Relaxed structures from a DFT study of interstitial H near the interface of amorphous Al2O3 on amorphous InGaZnO4

They can include metastable forms and reference structures, such as a clean host or a free molecule. Learned potentials proposed many of the starting structures, and made any amorphous part.

A periodic cell (Al104Ga40HIn40O316Zn40, charge -1), relaxed in HSE06:
541
Lattice="11 11 0 -11 11 0 0 0 25.6374" pbc="T T T"
O -3.432 9.463 0.217
O 7.558 9.456 0.248
O 0.255 9.886 0.215
O 0.228 20.914 0.249
Ga -2.73 3.732 0.325
Ga -2.701 14.75 0.275
In 2.561 3.95 0.47
In 2.573 14.951 0.49
O 5.66 7.174 0.599
Zn -4.102 11.218 0.636
Zn 6.833 11.207 0.624
Zn -7.479 11.546 0.648
O -5.291 7.211 0.66
Zn 3.55 11.526 0.68
In -7.423 7.531 1.033
In -1.606 9.047 1.028
O -2.019 16.329 1.032
O -2.04 5.3 1.101
In -0.079 6.105 1.11
In 3.553 7.507 1.092
O 1.358 7.683 1.128
Ga -5.325 16.305 1.06
Ga 5.675 16.32 1.076
In -0.047 17.13 1.121
O 1.378 18.71 1.088
In -1.613 20.074 1.081
O -5.149 14.229 1.164
O 5.829 14.205 1.186
O 3.821 5.383 1.296
O 3.823 16.413 1.273
O -1.948 2.661 1.633
Zn -0.042 2.895 1.604
O -7.67 9.819 1.579
O 3.323 9.764 1.569
O -7.956 13.208 1.616
O 3.054 13.208 1.634
O -1.926 13.696 1.603
Zn -0.015 13.868 1.586
O 0.362 0.966 1.735
O 0.387 11.941 1.695
Zn -9.546 9.63 1.813
Zn 1.449 9.636 1.807
O 0.903 4.482 2.171
O 5.684 11.282 2.236
O 0.914 15.457 2.165
O -5.18 11.288 2.32
O -1.329 7.518 2.515
O -2.186 10.545 2.472
O -1.349 18.507 2.522
O 8.819 10.512 2.587
Ga -5.174 13.109 2.554
Ga 5.797 13.069 2.568
O -4.604 16.589 2.844
O -4.626 5.558 2.862
Zn -2.56 16.769 2.879
Zn -2.551 5.786 2.951
O -6.706 7.709 3.048
O 4.338 7.706 3.091
Ga -0.623 11.28 3.064
Ga 10.388 11.288 3.124
In 4.312 9.891 3.427
Ga -8.144 13.022 3.418
Ga 2.862 13.012 3.43
Zn -2.168 2.806 3.545
O 0.425 9.724 3.486
In -6.726 9.878 3.455
Zn -2.132 13.862 3.515
O 0.422 20.702 3.488
O 1.121 6.731 3.738
O 1.085 17.7 3.668
O 7.146 12.959 3.826
O -3.824 13.056 3.804
Ga -0.222 7.968 3.929
O 4.617 13.645 3.901
O -6.388 13.674 3.856
Ga 1.371 15.859 3.94
Ga -0.244 18.943 3.945
Ga 1.368 4.882 3.952
Zn 5.022 15.647 3.995
Zn -5.982 15.692 3.968
In -3.613 10.904 4.106
O 2.922 11.334 4.098
O -8.088 11.353 4.13
O -1.716 15.572 4.24
Zn 2.893 18.11 4.239
O 1.648 3.011 4.339
O -1.708 4.505 4.269
Zn 2.94 7.123 4.32
In -4.979 7.323 4.252
In 6.058 7.364 4.323
In 7.486 10.892 4.293
O -4.964 9.379 4.39
O 6.069 9.429 4.398
O 1.663 13.997 4.364
O -0.901 1.426 4.539
O -0.869 12.456 4.457
O 3.232 16.174 4.545
O 3.23 5.175 4.558
O -3.094 6.894 4.973
Zn -9.385 10.159 5.021
Zn 1.642 10.171 5.02
O -8.012 8.819 5.113
O 3.025 8.851 5.149
O -3.098 17.959 5.11
O -2.244 10.079 5.483
Ga -5.279 13.411 5.479
Ga 5.727 13.372 5.532
O -4.813 15.214 5.513
O 6.199 15.174 5.53
Zn 0.115 2.921 5.639
O -0.36 8.124 5.723
O 8.799 10.091 5.707
Zn 0.149 13.964 5.677
O -0.33 19.089 5.733
O 0.855 4.904 5.876
O -4.422 11.874 5.912
O 0.874 15.903 5.852
In -2.751 5.011 5.951
In -2.747 16.033 5.951
O -5.909 6.823 6.103
O 5.054 6.863 6.133
O 6.667 11.912 6.065
In 2.788 4.025 6.347
In 2.806 15.034 6.348
In -2.337 8.235 6.534
In -1.213 11.546 6.458
O -6.848 13.32 6.554
O 4.142 13.313 6.584
Zn 0.309 6.56 6.695
O -10.119 10.719 6.74
O 0.854 10.758 6.714
In 9.831 11.519 6.729
Zn 0.316 17.522 6.712
In -2.262 19.23 6.713
In -7.098 8.278 6.912
In 3.928 8.357 6.963
O -1.259 13.6 7.011
O -1.251 2.599 7.086
Zn -8.231 11.928 7.06
Zn 2.741 11.942 7.141
O 1.496 2.518 7.15
O 1.505 13.559 7.2
O -1.596 6.328 7.337
O -6.818 10.38 7.26
Zn -5.354 5.401 7.393
O 4.201 10.436 7.354
Zn -5.363 16.416 7.385
O -1.553 17.253 7.376
O 1.761 7.731 7.605
In -4.611 10.823 7.644
O 1.806 18.646 7.59
O -3.551 4.458 7.791
O -3.922 8.819 7.788
In 6.449 10.864 7.818
O -3.564 15.45 7.784
O 7.064 8.84 7.89
Ga 0.849 9.338 7.919
Ga 0.865 20.246 7.88
O 3.994 4.496 7.965
O 3.993 15.504 7.987
O -2.545 11.431 8.12
O 8.491 11.441 8.41
In -2.895 13.566 8.477
In 8.095 13.594 8.546
Ga -6.565 13.73 8.521
Ga 4.399 13.737 8.549
O -0.827 19.895 8.504
O -0.842 9.093 8.635
O -4.898 12.9 8.625
O 6.082 12.944 8.679
In 0.276 3.055 8.784
In 0.283 14.041 8.838
Zn -2.434 5.574 8.986
O -6.773 8.33 9.009
Zn -2.414 16.505 9.016
O 4.226 8.372 9.071
Ga -7.091 10.222 9.146
O -7.64 12.168 9.063
O 3.317 12.216 9.139
Ga 3.905 10.27 9.24
O -5.065 6.12 9.283
O 5.912 6.124 9.28
O -9.001 9.755 9.319
O 1.992 9.805 9.364
O -0.027 1.107 9.486
O -1.513 3.876 9.616
Zn 2.284 7.633 9.57
In -4.686 8.159 9.635
O -0.017 12.121 9.571
O -1.544 14.781 9.619
Zn 2.285 18.593 9.573
In 6.315 8.14 9.698
O -5.288 10.403 9.755
O 5.668 10.492 9.916
In -1.617 10.929 9.945
O 1.715 3.912 9.976
Zn -9.314 11.527 10.039
O 1.709 14.927 10.034
Ga -0.985 7.938 10.136
Ga -0.993 18.939 10.102
O -2.651 7.101 10.208
Zn 1.669 11.53 10.197
O -2.639 18.052 10.224
O 0.51 6.946 10.348
O -6.462 14.448 10.34
Ga 4.718 5.304 10.387
In 9.4 11.212 10.436
O 4.544 14.439 10.384
Ga 4.734 16.301 10.392
O 0.516 17.969 10.429
Zn -4.852 12.252 10.533
Zn 6.051 12.448 10.625
O -2.898 12.492 10.572
O 8.009 12.749 10.689
O 3.227 6.45 10.777
O 3.247 17.435 10.767
Ga 2.897 3.016 11.158
Ga 2.889 14.043 11.22
O -1.213 9.407 11.291
O -1.229 20.378 11.308
In 1.274 5.371 11.554
O -8.792 12.396 11.641
In 1.252 16.375 11.631
In -1.787 3.104 11.687
In -1.794 13.836 11.708
O 2.188 12.447 11.765
O -5.095 8.51 11.905
O 5.921 8.486 11.929
O -7.612 9.34 11.876
O 3.421 9.413 11.888
O -5.531 5.943 12.039
O 5.452 5.95 12.036
Zn -3.468 6.368 11.983
Ga -6.744 7.528 11.989
Ga 4.233 7.554 12
Zn -3.428 17.264 11.964
O 0.036 3.715 12.208
O -5.756 12.262 12.211
O -0.04 14.729 12.191
O -2.927 4.617 12.437
Zn -6.031 10.37 12.402
Zn 5.066 10.391 12.354
O 5.248 12.314 12.35
O -2.86 15.511 12.386
O -0.865 1.055 12.548
O 2.877 4.24 12.495
O 2.896 15.293 12.536
O -0.833 12.172 12.833
Ga 0.969 1.223 12.966
Ga -1.182 8.956 13.091
Ga 0.988 12.313 13.149
Ga -1.176 19.878 13.111
O -2.711 7.831 13.166
O -2.688 18.74 13.205
Ga -8.711 9.052 13.344
Zn 4.344 4.931 13.448
O 0.586 8.327 13.379
Ga 2.321 9.175 13.375
O 3.298 7.388 13.539
Zn 4.384 15.978 13.496
O 3.313 18.287 13.524
O 0.559 19.215 13.452
O 0.695 5.653 13.574
Ga -4.317 8.504 13.743
Ga -5.066 13.066 13.681
O 0.615 16.584 13.703
Ga 6.697 8.424 13.754
Ga 5.942 13.114 13.819
O -3.216 13.209 13.779
O 7.809 13.231 13.831
O -9.489 10.716 13.869
Al 0.018 14.98 13.947
Al 0.181 4.028 13.998
O 6.314 10.193 14.02
O -4.744 10.271 14.014
O 1.543 10.794 14.002
O -5.118 14.877 14.023
Al -3.168 4.108 14.118
Al -3.223 15.068 14.055
O 5.915 14.915 14.184
O 0.991 2.46 14.268
O 1.043 13.632 14.398
Al 0.673 7.015 14.6
O 9.517 9.946 14.564
O -1.505 9.978 14.559
O -1.446 3.909 14.713
In 9.369 12.087 14.67
Al 0.667 17.947 14.723
In -1.714 12.085 14.801
O -1.521 14.849 14.842
O -3.506 16.579 15.027
O -3.476 5.564 15.126
O -5.279 7.732 15.144
O -7.907 9.198 15.088
O 5.749 7.567 15.178
O 3.087 9.24 15.152
Al -7.252 7.489 15.337
O 4.114 5.706 15.379
O -0.828 7.299 15.442
Al 3.638 7.527 15.375
O -5.694 12.467 15.351
O 4.221 16.67 15.442
O 5.303 12.409 15.459
Al -9.053 10.424 15.619
Al -4.828 10.945 15.646
Al 6.231 10.901 15.635
O -0.801 18.245 15.644
O 1.965 6.784 15.741
O 3.083 3.406 15.828
Al 1.929 10.423 15.754
Al -5.164 16.647 15.778
O 2.035 17.729 15.759
Al -5.088 5.385 15.944
O 3.049 14.359 15.946
Al 1.43 2.506 16.029
O 0.729 4.255 15.952
Al -1.181 8.983 15.989
Al 2.444 5.058 16.095
Al -2.324 6.507 16.123
Al -2.374 17.496 16.086
Al -1.184 19.99 16.07
O -3.195 11.32 16.207
O 7.871 11.321 16.173
Al 1.364 13.504 16.19
Al 2.532 16.035 16.17
O -8.739 11.983 16.272
O 0.47 20.667 16.346
O -0.485 1.895 16.377
O -2.794 8.272 16.387
O 8.164 8.258 16.367
O 0.433 9.641 16.434
O 2.233 11.979 16.423
O -0.497 12.878 16.416
Al -6.406 13.75 16.412
O 0.691 15.258 16.429
Al -1.069 3.759 16.553
Al 4.451 13.561 16.588
O 5.533 9.7 16.67
Al -1.172 14.572 16.688
O -5.477 9.778 16.77
O -5.262 15.086 16.763
O -2.721 3.042 16.898
Al -4.517 8.2 16.864
Al 6.459 8.174 16.896
O 5.613 14.905 16.959
O -1.636 5.357 17.224
O -2.95 13.797 17.212
O -2.088 16.131 17.2
O -4.399 6.418 17.291
O -7.034 7.687 17.294
O 3.958 7.714 17.335
O -4.344 17.357 17.324
Al 8.223 12.381 17.497
Al -3.729 15.308 17.608
O -8.261 10.157 17.679
Al -6.785 9.323 17.844
O 2.705 10.091 17.814
Al -3.13 12.146 17.768
O 2.405 5.235 17.87
O -6.704 12.921 17.923
O 2.578 16.227 17.927
O 1.557 2.563 18.019
Al 4.295 9.392 17.953
Al 6.994 14.572 17.967
Al -8.354 12.035 18.122
Al 0.993 20.577 18.052
Al 0.923 9.508 18.169
O 4.136 12.779 18.161
O 1.471 13.522 18.172
Al 2.49 11.937 18.34
Al 2.742 17.905 18.336
O -0.606 3.529 18.449
Al 2.722 6.897 18.357
O 6.789 12.855 18.395
O 1.249 7.816 18.546
O -0.767 14.495 18.539
Al 1.089 15.325 18.504
O 1.351 18.946 18.547
O -0.836 20.103 18.496
Al -0.059 1.801 18.618
H 5.552 10.759 18.596
O -4.538 11.522 18.647
O 6.539 8.423 18.702
O -4.328 8.467 18.68
O -0.838 9.076 18.683
O 9.373 11.835 18.683
Al 1.168 4.26 18.756
O -10.121 11.193 18.8
O 0.739 11.174 18.831
O -1.736 11.835 18.779
Al -0.178 12.808 18.775
O 0.062 16.76 18.856
Al -3.855 6.701 19.025
Al -1.604 5.01 19.136
Al -3.862 17.747 19.132
O -3.58 4.685 19.235
Al -1.582 16.056 19.201
Al -0.346 18.443 19.242
O -2.118 6.781 19.297
O -3.58 15.739 19.318
O -2.119 17.853 19.293
O 0.173 5.652 19.44
Al -0.41 7.419 19.36
Al 5.38 12.543 19.402
Al -5.895 12.489 19.474
O -6.469 9.353 19.634
Al 9.428 10.307 19.583
Al -1.527 10.338 19.695
O 4.385 9.189 19.805
Al -4.629 9.934 19.77
Al 6.191 9.824 19.896
O -7.667 11.87 19.876
O 3.455 6.652 19.961
O 3.436 17.778 19.96
O 2.845 11.614 20.192
O 2.02 4.045 20.349
O -5.067 6.377 20.312
O 1.811 15.281 20.315
O 0.441 1.895 20.409
O 5.941 6.359 20.396
O 7.914 10.081 20.365
O -3.036 10.145 20.496
O 0.362 12.911 20.53
O -5.032 13.789 20.459
O 5.869 13.917 20.555
Al -6.16 7.766 20.724
Al -10.068 11.177 20.679
Al 1.014 11.197 20.722
O 5.768 11.471 20.75
Al 4.783 7.665 20.82
O 1.745 9.464 20.792
O -8.971 9.755 20.84
Al -4.863 15.598 20.805
O -1.47 4.584 20.9
Al -7.264 10.453 20.941
O -5.444 11.342 20.887
O -1.282 15.745 20.935
Al 6.069 15.679 20.86
Al 2.914 5.392 21.045
Al 3.389 10.102 21.05
O 10.367 10.401 21.041
Al 2.884 16.498 21.034
O 0.064 18.495 20.971
O -0.196 7.501 21.119
O -0.629 10.506 21.142
Al 1.284 14.027 21.443
Al 1.302 2.908 21.498
O -4.821 8.768 21.464
O 6.158 8.774 21.495
Al -0.113 5.687 21.555
O 4.363 4.552 21.68
O 4.3 15.654 21.702
Al 1.399 8.033 21.802
Al -4.407 12.644 21.804
Al 6.566 12.722 21.826
Al 0.018 16.796 21.782
Al 1.63 19.174 21.752
O 1.679 6.215 21.998
O -7.401 8.267 21.993
O 3.528 8.288 22.034
Al -3.419 9.602 22.123
Al 7.589 9.639 22.07
O 1.776 17.316 22.141
O -2.755 13.349 22.24
O 8.213 13.345 22.282
O -3.831 15.838 22.313
Al -2.218 4.187 22.419
O -3.901 4.858 22.357
Al -2.14 15.198 22.387
O -10.04 11.477 22.493
O 2.651 13.482 22.522
O 0.357 3.9 22.558
O 1.072 11.331 22.553
O -8.327 13.419 22.558
O 0.407 14.999 22.609
O 3.868 10.882 22.694
O -7.161 10.915 22.755
Al -0.434 21.251 22.837
O 9.033 9.083 22.946
Al -0.408 10.23 22.872
Al -6.867 14.326 22.924
Al 4.107 14.39 22.922
O -1.261 5.849 23.036
O -1.971 9.064 23
O -4.003 11.105 22.997
O 6.974 11.089 22.98
O -5.41 13.348 23.127
O 5.561 13.394 23.146
O -1.234 16.957 23.08
O 0.676 8.78 23.313
Al -8.572 11.804 23.302
Al 2.504 11.855 23.283
O 0.729 19.879 23.255
O 5.023 6.502 23.501
Al 4.11 7.946 23.647
Al -6.865 7.968 23.62
O -5.977 6.508 23.672
Al -1.701 7.418 23.694
Al 5.335 10.821 23.683
Al -5.654 10.865 23.706
Al -4.448 16.775 23.69
Al -1.742 18.477 23.745
Al -4.449 5.777 23.758
Al -2.308 12.711 23.844
Al 8.669 12.718 23.883
O -1.729 3.522 24.23
O -3.405 7.156 24.19
O -5.637 9.163 24.242
O -1.001 11.537 24.166
O 9.966 11.522 24.167
O -1.692 14.539 24.187
O -3.438 18.174 24.179
Al 0.063 3.925 24.264
O 5.331 9.14 24.266
Al 0.098 14.921 24.302
O -6.933 14.485 24.684
O 4.045 14.492 24.692
O 2.812 19.106 24.748
O 2.797 8.011 24.778
Al 1.01 8.354 25.025
O -8.905 11.501 24.958
O 2.164 11.536 24.951
Al -5.287 13.648 25.016
Al 5.677 13.634 25.027
Al 1.014 19.418 24.993
O -4.328 4.621 25.136
O -4.33 15.623 25.083
O 0.985 5.106 25.176
O -0.761 7.61 25.215
Al -4.448 8.218 25.166
Al 6.539 8.223 25.182
O -5.819 11.817 25.218
O 5.155 11.801 25.169
O 7.465 12.937 25.188
O -3.502 12.959 25.162
O 0.993 16.12 25.204
O -0.758 18.682 25.214
O 0.536 2.566 25.313
O 0.572 13.559 25.308
Al 0.395 0.742 25.497
Al 0.446 11.727 25.459
